Relaxed structures from a DFT study of gaseous Hf(NCO); name: (isocyanato)hafnium

They can include metastable forms and fragments. An ion may have rearranged or come apart. Learned potentials proposed many of the starting structures.

The neutral form of Hf(NCO) (1 C, 1 Hf, 1 N and 1 O atoms, doublet), relaxed in ωB97X-D3(BJ):
4
pbc="F F F"
Hf 0.406 2.197 -0.881
O -0.341 -1.807 0.73
C -0.138 -0.745 0.299
N 0.072 0.355 -0.148

The cation of Hf(NCO) (1 C, 1 Hf, 1 N and 1 O atoms, charge +1, singlet), relaxed in ωB97X-D3(BJ):
4
pbc="F F F"
Hf 0.414 2.118 -0.854
O -0.346 -1.775 0.716
C -0.143 -0.733 0.296
N 0.075 0.39 -0.158

The anion of Hf(NCO) (1 C, 1 Hf, 1 N and 1 O atoms, charge -1, triplet), relaxed in ωB97X-D3(BJ):
4
pbc="F F F"
Hf 0.449 2.276 -0.931
O -0.36 -1.842 0.757
C -0.15 -0.759 0.31
N 0.061 0.325 -0.136
